Relaxed structures from a DFT study of an adlayer of atomic O on Mo/N-terminated β-Mo2N(001)

They can include metastable forms and reference structures, such as a clean host or a free molecule. Learned potentials proposed many of the starting structures, and made any amorphous part.

A slab (Mo72N36O18), relaxed in rev-vdW-DF2 with the first 72 atoms held:
126
Lattice="12.0037 0 0 -3.0009 9.0027 0 0 0 25" pbc="T T F"
Mo 1.511 1.5 6
Mo 7.512 1.5 6
Mo -1.49 4.501 6
Mo 4.511 4.501 6
Mo 1.51 7.502 6
Mo 7.512 7.502 6
N 0.01 0 6.094
N 6.012 0 6.094
N 3.011 3.001 6.094
N 9.013 3.001 6.094
N 0.01 6.002 6.094
N 6.012 6.002 6.094
Mo 4.511 1.5 6.188
Mo 10.513 1.5 6.188
Mo 1.511 4.501 6.188
Mo 7.512 4.501 6.188
Mo -1.49 7.502 6.188
Mo 4.511 7.502 6.188
Mo 3.011 0 7.997
Mo 9.013 0 7.997
Mo 0.01 3.001 7.997
Mo 6.012 3.001 7.997
Mo 3.011 6.002 7.997
Mo 9.013 6.002 7.997
N 1.511 1.5 8.091
N 7.512 1.5 8.091
N -1.49 4.501 8.091
N 4.511 4.501 8.091
N 1.51 7.502 8.091
N 7.512 7.502 8.091
Mo 0.01 0 8.185
Mo 6.012 0 8.185
Mo 3.011 3.001 8.185
Mo 9.013 3.001 8.185
Mo 0.01 6.002 8.185
Mo 6.012 6.002 8.185
Mo 4.511 1.5 9.993
Mo 10.513 1.5 9.993
Mo 1.511 4.501 9.993
Mo 7.512 4.501 9.993
Mo -1.49 7.502 9.993
Mo 4.511 7.502 9.993
N 3.011 0 10.088
N 9.013 0 10.088
N 0.01 3.001 10.088
N 6.012 3.001 10.088
N 3.011 6.002 10.088
N 9.013 6.002 10.088
Mo 1.511 1.5 10.182
Mo 7.512 1.5 10.182
Mo -1.49 4.501 10.182
Mo 4.511 4.501 10.182
Mo 1.51 7.502 10.182
Mo 7.512 7.502 10.182
Mo 0.01 0 11.99
Mo 6.012 0 11.99
Mo 3.011 3.001 11.99
Mo 9.013 3.001 11.99
Mo 0.01 6.002 11.99
Mo 6.012 6.002 11.99
N 4.511 1.5 12.084
N 10.513 1.5 12.084
N 1.511 4.501 12.084
N 7.512 4.501 12.084
N -1.49 7.502 12.084
N 4.511 7.502 12.084
Mo 3.011 0 12.178
Mo 9.013 0 12.178
Mo 0.01 3.001 12.178
Mo 6.012 3.001 12.178
Mo 3.011 6.002 12.178
Mo 9.013 6.002 12.178
Mo 1.48 1.512 13.941
Mo 7.5 1.53 13.942
Mo -1.502 4.53 13.942
Mo 4.481 4.513 13.941
Mo 1.499 7.531 13.942
Mo 7.482 7.514 13.941
N 5.935 0.095 14.091
N 11.919 0.076 14.091
Mo 4.431 1.576 14.123
Mo 10.434 1.577 14.122
N 2.916 3.077 14.091
N 8.936 3.095 14.091
Mo 1.431 4.578 14.122
Mo 7.432 4.577 14.123
N -0.067 6.096 14.091
N 5.917 6.078 14.091
Mo -1.571 7.577 14.123
Mo 4.432 7.579 14.122
N 1.428 1.463 16.063
N 7.55 1.581 16.064
N 4.429 4.464 16.063
N -1.453 4.582 16.064
N 7.43 7.465 16.063
N 1.548 7.583 16.064
Mo 3.076 0.146 16.348
O 10.548 1.259 16.251
O 4.755 1.469 16.251
Mo -0.136 2.936 16.349
Mo 6.077 3.147 16.349
O 1.546 4.26 16.25
O 7.756 4.47 16.251
Mo 2.865 5.937 16.349
Mo 9.078 6.148 16.348
O 4.547 7.261 16.251
O -1.247 7.471 16.251
Mo 5.866 8.938 16.35
Mo 3.058 2.757 16.439
Mo 9.255 2.954 16.439
Mo 6.059 5.758 16.439
Mo 0.252 5.955 16.439
Mo 9.06 8.759 16.439
Mo 3.253 8.956 16.439
O 3.14 0.054 18.047
O -0.042 2.874 18.048
O 6.141 3.055 18.047
O 2.959 5.875 18.048
O 9.142 6.056 18.047
O 5.96 8.875 18.048
O 3.079 2.846 18.117
O 9.165 2.932 18.117
O 6.08 5.847 18.117
O 0.162 5.933 18.117
O -2.923 8.848 18.117
O 3.163 8.934 18.117

A slab (Mo72N36O19), relaxed in rev-vdW-DF2 with the first 72 atoms held:
127
Lattice="12.0037 0 0 -3.0009 9.0027 0 0 0 25" pbc="T T F"
Mo 1.511 1.5 6
Mo 7.512 1.5 6
Mo -1.49 4.501 6
Mo 4.511 4.501 6
Mo 1.51 7.502 6
Mo 7.512 7.502 6
N 0.01 0 6.094
N 6.012 0 6.094
N 3.011 3.001 6.094
N 9.013 3.001 6.094
N 0.01 6.002 6.094
N 6.012 6.002 6.094
Mo 4.511 1.5 6.189
Mo 10.513 1.5 6.189
Mo 1.511 4.501 6.189
Mo 7.512 4.501 6.189
Mo -1.49 7.502 6.189
Mo 4.511 7.502 6.189
Mo 3.011 0 7.997
Mo 9.013 0 7.997
Mo 0.01 3.001 7.997
Mo 6.012 3.001 7.997
Mo 3.011 6.002 7.997
Mo 9.013 6.002 7.997
N 1.511 1.5 8.091
N 7.512 1.5 8.091
N -1.49 4.501 8.091
N 4.511 4.501 8.091
N 1.51 7.502 8.091
N 7.512 7.502 8.091
Mo 0.01 0 8.185
Mo 6.012 0 8.185
Mo 3.011 3.001 8.185
Mo 9.013 3.001 8.185
Mo 0.01 6.002 8.185
Mo 6.012 6.002 8.185
Mo 4.511 1.5 9.993
Mo 10.513 1.5 9.993
Mo 1.511 4.501 9.993
Mo 7.512 4.501 9.993
Mo -1.49 7.502 9.993
Mo 4.511 7.502 9.993
N 3.011 0 10.088
N 9.013 0 10.088
N 0.01 3.001 10.088
N 6.012 3.001 10.088
N 3.011 6.002 10.088
N 9.013 6.002 10.088
Mo 1.511 1.5 10.182
Mo 7.512 1.5 10.182
Mo -1.49 4.501 10.182
Mo 4.511 4.501 10.182
Mo 1.51 7.502 10.182
Mo 7.512 7.502 10.182
Mo 0.01 0 11.99
Mo 6.012 0 11.99
Mo 3.011 3.001 11.99
Mo 9.013 3.001 11.99
Mo 0.01 6.002 11.99
Mo 6.012 6.002 11.99
N 4.511 1.5 12.084
N 10.513 1.5 12.084
N 1.511 4.501 12.084
N 7.512 4.501 12.084
N -1.49 7.502 12.084
N 4.511 7.502 12.084
Mo 3.011 0 12.178
Mo 9.013 0 12.178
Mo 0.01 3.001 12.178
Mo 6.012 3.001 12.178
Mo 3.011 6.002 12.178
Mo 9.013 6.002 12.178
Mo 1.555 1.509 13.909
Mo -1.46 4.489 13.949
Mo 7.556 7.458 13.855
N -0.004 0.076 14.023
Mo 7.498 1.509 13.994
Mo 4.493 4.486 14.036
Mo 1.537 7.463 13.992
Mo 10.458 1.503 14.148
N 3.008 3.008 14.108
N 8.97 3.063 14.072
Mo 7.335 4.467 14.076
Mo 1.54 4.562 14.088
N -0.03 6.031 14.106
Mo 4.517 7.384 14.088
N 3.056 8.964 14.064
Mo 4.555 1.514 14.164
N 6.044 6.036 14.182
Mo -1.673 7.425 14.322
N 8.516 7.235 15.613
N 1.561 1.57 16.038
N 4.476 4.44 16.047
N 7.614 1.412 16.106
Mo 6.014 3.062 16.117
O 1.14 4.083 16.135
N -1.348 4.449 16.099
Mo 3.137 5.982 16.098
N 1.568 7.541 16.103
O 4.286 7.764 16.141
O 7.632 4.415 16.155
O 10.235 0.874 16.308
O 4.285 1.817 16.282
Mo 5.882 0.301 16.409
Mo -0.207 2.677 16.415
Mo 9.064 2.912 16.396
O -1.043 7.173 16.363
Mo -2.782 8.993 16.429
Mo 0.014 8.993 16.363
Mo 9.152 5.673 16.614
Mo 2.885 3.273 16.67
Mo 0.474 5.882 16.694
Mo 5.747 8.765 17.095
O 6.353 6.88 17.426
O 3.04 0.099 18.055
O 5.783 0.282 18.102
O -0.273 2.562 18.113
O 9.028 2.91 18.087
O 5.957 3.8 18.054
O 3.715 6.006 18.066
O -2.81 8.741 18.09
O 2.883 3.322 18.335
O 9.166 5.889 18.283
Mo 5.457 5.547 18.398
O 0.599 5.809 18.358
O 8.614 0.236 18.682
O 5.726 5.829 20.031

A slab (Mo72N36O19), relaxed in rev-vdW-DF2 with the first 72 atoms held:
127
Lattice="12.0037 0 0 -3.0009 9.0027 0 0 0 25" pbc="T T F"
Mo 1.511 1.5 6
Mo 7.512 1.5 6
Mo -1.49 4.501 6
Mo 4.511 4.501 6
Mo 1.51 7.502 6
Mo 7.512 7.502 6
N 0.01 0 6.094
N 6.012 0 6.094
N 3.011 3.001 6.094
N 9.013 3.001 6.094
N 0.01 6.002 6.094
N 6.012 6.002 6.094
Mo 4.511 1.5 6.189
Mo 10.513 1.5 6.189
Mo 1.511 4.501 6.189
Mo 7.512 4.501 6.189
Mo -1.49 7.502 6.189
Mo 4.511 7.502 6.189
Mo 3.011 0 7.997
Mo 9.013 0 7.997
Mo 0.01 3.001 7.997
Mo 6.012 3.001 7.997
Mo 3.011 6.002 7.997
Mo 9.013 6.002 7.997
N 1.511 1.5 8.091
N 7.512 1.5 8.091
N -1.49 4.501 8.091
N 4.511 4.501 8.091
N 1.51 7.502 8.091
N 7.512 7.502 8.091
Mo 0.01 0 8.185
Mo 6.012 0 8.185
Mo 3.011 3.001 8.185
Mo 9.013 3.001 8.185
Mo 0.01 6.002 8.185
Mo 6.012 6.002 8.185
Mo 4.511 1.5 9.993
Mo 10.513 1.5 9.993
Mo 1.511 4.501 9.993
Mo 7.512 4.501 9.993
Mo -1.49 7.502 9.993
Mo 4.511 7.502 9.993
N 3.011 0 10.088
N 9.013 0 10.088
N 0.01 3.001 10.088
N 6.012 3.001 10.088
N 3.011 6.002 10.088
N 9.013 6.002 10.088
Mo 1.511 1.5 10.182
Mo 7.512 1.5 10.182
Mo -1.49 4.501 10.182
Mo 4.511 4.501 10.182
Mo 1.51 7.502 10.182
Mo 7.512 7.502 10.182
Mo 0.01 0 11.99
Mo 6.012 0 11.99
Mo 3.011 3.001 11.99
Mo 9.013 3.001 11.99
Mo 0.01 6.002 11.99
Mo 6.012 6.002 11.99
N 4.511 1.5 12.084
N 10.513 1.5 12.084
N 1.511 4.501 12.084
N 7.512 4.501 12.084
N -1.49 7.502 12.084
N 4.511 7.502 12.084
Mo 3.011 0 12.178
Mo 9.013 0 12.178
Mo 0.01 3.001 12.178
Mo 6.012 3.001 12.178
Mo 3.011 6.002 12.178
Mo 9.013 6.002 12.178
Mo 1.539 1.47 13.938
Mo 4.509 4.465 13.942
Mo 1.541 7.503 13.94
Mo 7.531 1.493 13.995
Mo 10.453 4.523 13.957
N -0.015 6.011 14.046
Mo 7.513 7.517 13.98
N 0.035 0.005 14.134
Mo 10.537 1.41 14.067
N 2.993 3.009 14.063
N 9.024 3.001 14.103
Mo 7.438 4.455 14.079
N 6.017 5.981 14.118
Mo 4.584 7.517 14.09
Mo -1.492 7.554 14.129
N 3.044 8.971 14.111
Mo 4.55 1.452 14.16
Mo 1.399 4.44 14.181
N 1.866 1.368 15.991
N 7.602 1.494 16.104
O 10.399 1.782 16.08
N 4.494 4.524 16.056
N 10.331 4.737 16.077
O 4.128 7.026 16.145
N 1.678 7.395 16.075
N 7.521 7.415 16.065
Mo 6.171 8.977 16.08
O 7.568 4.761 16.208
O 4.982 1.177 16.28
Mo 6.009 2.999 16.257
O 1.746 3.915 16.263
Mo 0.023 6.133 16.303
Mo 0.121 8.841 16.291
O -1.83 7.925 16.42
Mo 3.365 2.733 16.464
Mo 5.92 6.191 16.541
Mo 8.965 3.144 16.563
Mo -0.258 3.225 16.592
Mo 2.682 5.689 16.587
Mo 3.507 8.852 16.69
Mo 9.025 6.26 16.807
O 0.727 1.417 16.958
Mo 8.814 8.812 17.738
O 10.004 0.087 17.948
O 6.133 3.12 17.963
O -0.167 6.188 17.995
O 0.201 8.916 17.993
O 3.336 2.634 18.144
O 8.895 3.017 18.22
O -0.235 3.533 18.247
O 5.907 6.235 18.212
O 2.638 5.718 18.268
O 8.915 5.838 18.434
O 3.639 8.826 18.351
O -2.498 8.675 19.253

A slab (Mo72N36O19), relaxed in rev-vdW-DF2 with the first 72 atoms held:
127
Lattice="12.0037 0 0 -3.0009 9.0027 0 0 0 25" pbc="T T F"
Mo 1.511 1.5 6
Mo 7.512 1.5 6
Mo -1.49 4.501 6
Mo 4.511 4.501 6
Mo 1.51 7.502 6
Mo 7.512 7.502 6
N 0.01 0 6.094
N 6.012 0 6.094
N 3.011 3.001 6.094
N 9.013 3.001 6.094
N 0.01 6.002 6.094
N 6.012 6.002 6.094
Mo 4.511 1.5 6.189
Mo 10.513 1.5 6.189
Mo 1.511 4.501 6.189
Mo 7.512 4.501 6.189
Mo -1.49 7.502 6.189
Mo 4.511 7.502 6.189
Mo 3.011 0 7.997
Mo 9.013 0 7.997
Mo 0.01 3.001 7.997
Mo 6.012 3.001 7.997
Mo 3.011 6.002 7.997
Mo 9.013 6.002 7.997
N 1.511 1.5 8.091
N 7.512 1.5 8.091
N -1.49 4.501 8.091
N 4.511 4.501 8.091
N 1.51 7.502 8.091
N 7.512 7.502 8.091
Mo 0.01 0 8.185
Mo 6.012 0 8.185
Mo 3.011 3.001 8.185
Mo 9.013 3.001 8.185
Mo 0.01 6.002 8.185
Mo 6.012 6.002 8.185
Mo 4.511 1.5 9.993
Mo 10.513 1.5 9.993
Mo 1.511 4.501 9.993
Mo 7.512 4.501 9.993
Mo -1.49 7.502 9.993
Mo 4.511 7.502 9.993
N 3.011 0 10.088
N 9.013 0 10.088
N 0.01 3.001 10.088
N 6.012 3.001 10.088
N 3.011 6.002 10.088
N 9.013 6.002 10.088
Mo 1.511 1.5 10.182
Mo 7.512 1.5 10.182
Mo -1.49 4.501 10.182
Mo 4.511 4.501 10.182
Mo 1.51 7.502 10.182
Mo 7.512 7.502 10.182
Mo 0.01 0 11.99
Mo 6.012 0 11.99
Mo 3.011 3.001 11.99
Mo 9.013 3.001 11.99
Mo 0.01 6.002 11.99
Mo 6.012 6.002 11.99
N 4.511 1.5 12.084
N 10.513 1.5 12.084
N 1.511 4.501 12.084
N 7.512 4.501 12.084
N -1.49 7.502 12.084
N 4.511 7.502 12.084
Mo 3.011 0 12.178
Mo 9.013 0 12.178
Mo 0.01 3.001 12.178
Mo 6.012 3.001 12.178
Mo 3.011 6.002 12.178
Mo 9.013 6.002 12.178
Mo 4.536 4.513 13.908
Mo 1.509 1.51 13.982
Mo 7.542 1.534 14.002
Mo 1.503 7.493 13.993
Mo 7.481 7.502 13.982
N 0.013 0.025 14.142
N 5.962 0.06 14.132
Mo 10.475 1.394 14.071
Mo 4.515 1.549 14.091
N 3.005 3.015 14.101
N 9.043 2.988 14.12
Mo 1.558 4.534 14.094
Mo 10.498 4.489 14.085
N -0.01 6.012 14.121
N 5.971 6.03 14.075
Mo -1.644 7.472 14.09
Mo 4.463 7.59 14.126
Mo 7.563 4.524 14.183
N 4.535 4.567 16.028
N 7.397 7.458 15.992
O 10.413 1.428 16.14
N 1.647 1.619 16.064
N 7.604 1.585 16.138
Mo 8.884 6.152 16.126
N 1.493 7.624 16.099
Mo 5.976 8.938 16.084
O 4.524 1.557 16.207
N -1.367 4.286 16.238
O 1.29 4.334 16.235
O 4.555 7.235 16.227
O -1.533 7.543 16.206
Mo 6.094 3.067 16.303
O 7.9 4.284 16.34
Mo 2.947 5.852 16.304
Mo 6.177 5.803 16.433
Mo 3.019 3.12 16.508
Mo -0.015 6.152 16.497
Mo -0.099 8.939 16.495
Mo 3.333 8.958 16.483
Mo -0.046 2.725 16.878
Mo 9.264 2.891 16.941
O -0.008 0.629 17.975
O 6.061 3.036 18.012
O 2.847 5.909 18.008
O 6.167 5.839 18.119
O 8.804 6.641 18.061
O 6.303 8.728 18.057
O 3.013 0.103 18.162
O 3.101 3.076 18.175
O -0.031 6.064 18.163
O 3.222 8.946 18.155
O 0.28 3.21 18.441
O 9.125 2.916 18.597
Mo 8.037 8.285 18.602
O 8.083 8.338 20.286

A slab (Mo72N36O19), relaxed in rev-vdW-DF2 with the first 72 atoms held:
127
Lattice="12.0037 0 0 -3.0009 9.0027 0 0 0 25" pbc="T T F"
Mo 1.511 1.5 6
Mo 7.512 1.5 6
Mo -1.49 4.501 6
Mo 4.511 4.501 6
Mo 1.51 7.502 6
Mo 7.512 7.502 6
N 0.01 0 6.094
N 6.012 0 6.094
N 3.011 3.001 6.094
N 9.013 3.001 6.094
N 0.01 6.002 6.094
N 6.012 6.002 6.094
Mo 4.511 1.5 6.189
Mo 10.513 1.5 6.189
Mo 1.511 4.501 6.189
Mo 7.512 4.501 6.189
Mo -1.49 7.502 6.189
Mo 4.511 7.502 6.189
Mo 3.011 0 7.997
Mo 9.013 0 7.997
Mo 0.01 3.001 7.997
Mo 6.012 3.001 7.997
Mo 3.011 6.002 7.997
Mo 9.013 6.002 7.997
N 1.511 1.5 8.091
N 7.512 1.5 8.091
N -1.49 4.501 8.091
N 4.511 4.501 8.091
N 1.51 7.502 8.091
N 7.512 7.502 8.091
Mo 0.01 0 8.185
Mo 6.012 0 8.185
Mo 3.011 3.001 8.185
Mo 9.013 3.001 8.185
Mo 0.01 6.002 8.185
Mo 6.012 6.002 8.185
Mo 4.511 1.5 9.993
Mo 10.513 1.5 9.993
Mo 1.511 4.501 9.993
Mo 7.512 4.501 9.993
Mo -1.49 7.502 9.993
Mo 4.511 7.502 9.993
N 3.011 0 10.088
N 9.013 0 10.088
N 0.01 3.001 10.088
N 6.012 3.001 10.088
N 3.011 6.002 10.088
N 9.013 6.002 10.088
Mo 1.511 1.5 10.182
Mo 7.512 1.5 10.182
Mo -1.49 4.501 10.182
Mo 4.511 4.501 10.182
Mo 1.51 7.502 10.182
Mo 7.512 7.502 10.182
Mo 0.01 0 11.99
Mo 6.012 0 11.99
Mo 3.011 3.001 11.99
Mo 9.013 3.001 11.99
Mo 0.01 6.002 11.99
Mo 6.012 6.002 11.99
N 4.511 1.5 12.084
N 10.513 1.5 12.084
N 1.511 4.501 12.084
N 7.512 4.501 12.084
N -1.49 7.502 12.084
N 4.511 7.502 12.084
Mo 3.011 0 12.178
Mo 9.013 0 12.178
Mo 0.01 3.001 12.178
Mo 6.012 3.001 12.178
Mo 3.011 6.002 12.178
Mo 9.013 6.002 12.178
Mo 1.509 1.482 13.993
Mo 7.484 1.506 13.957
N 2.903 3.088 14.045
Mo -1.486 4.53 14.009
Mo 4.502 4.515 14.023
Mo 1.509 7.522 13.97
Mo 7.471 7.5 14.011
N 5.954 0.062 14.095
N 11.889 0.098 14.067
Mo 10.376 1.612 14.071
Mo 7.536 4.517 14.094
Mo 1.471 4.644 14.063
N 5.975 6.014 14.128
N -0.067 6.083 14.112
Mo 4.447 7.522 14.106
Mo 4.417 1.547 14.167
N 8.944 3.06 14.155
Mo -1.544 7.584 14.184
N 1.448 1.375 16.04
Mo 3.084 0.128 16.075
N 7.435 1.515 16.052
N 4.506 4.411 16.143
N -1.379 4.685 16.12
N 1.572 7.525 16.107
N 7.387 7.451 16.12
O 10.505 1.273 16.152
Mo 3.006 2.72 16.178
O 1.584 4.332 16.154
Mo 9.075 8.73 16.174
O 4.749 1.459 16.262
O 7.629 4.598 16.256
Mo 2.879 5.917 16.348
O 4.583 7.304 16.266
O -1.228 7.414 16.258
Mo 9.071 6.125 16.43
Mo 5.829 8.999 16.356
Mo 6.16 3.118 16.505
Mo 3.213 8.936 16.518
Mo 6.029 5.769 16.636
Mo 0.281 5.911 16.557
Mo 10.694 2.987 17.103
O 8.986 0.011 18.052
O 0.249 0.067 18.059
O 2.935 0.13 18.065
O 2.795 2.703 18.064
O 9.316 3.05 18.064
O 3.025 5.875 18.051
O 9.149 6.09 18.126
O 0.104 2.752 18.156
O 6.17 2.981 18.186
O 0.196 5.92 18.227
O 3.129 8.947 18.19
O 6 5.892 18.291
Mo 1.602 1.296 18.638
O 1.591 1.282 20.312
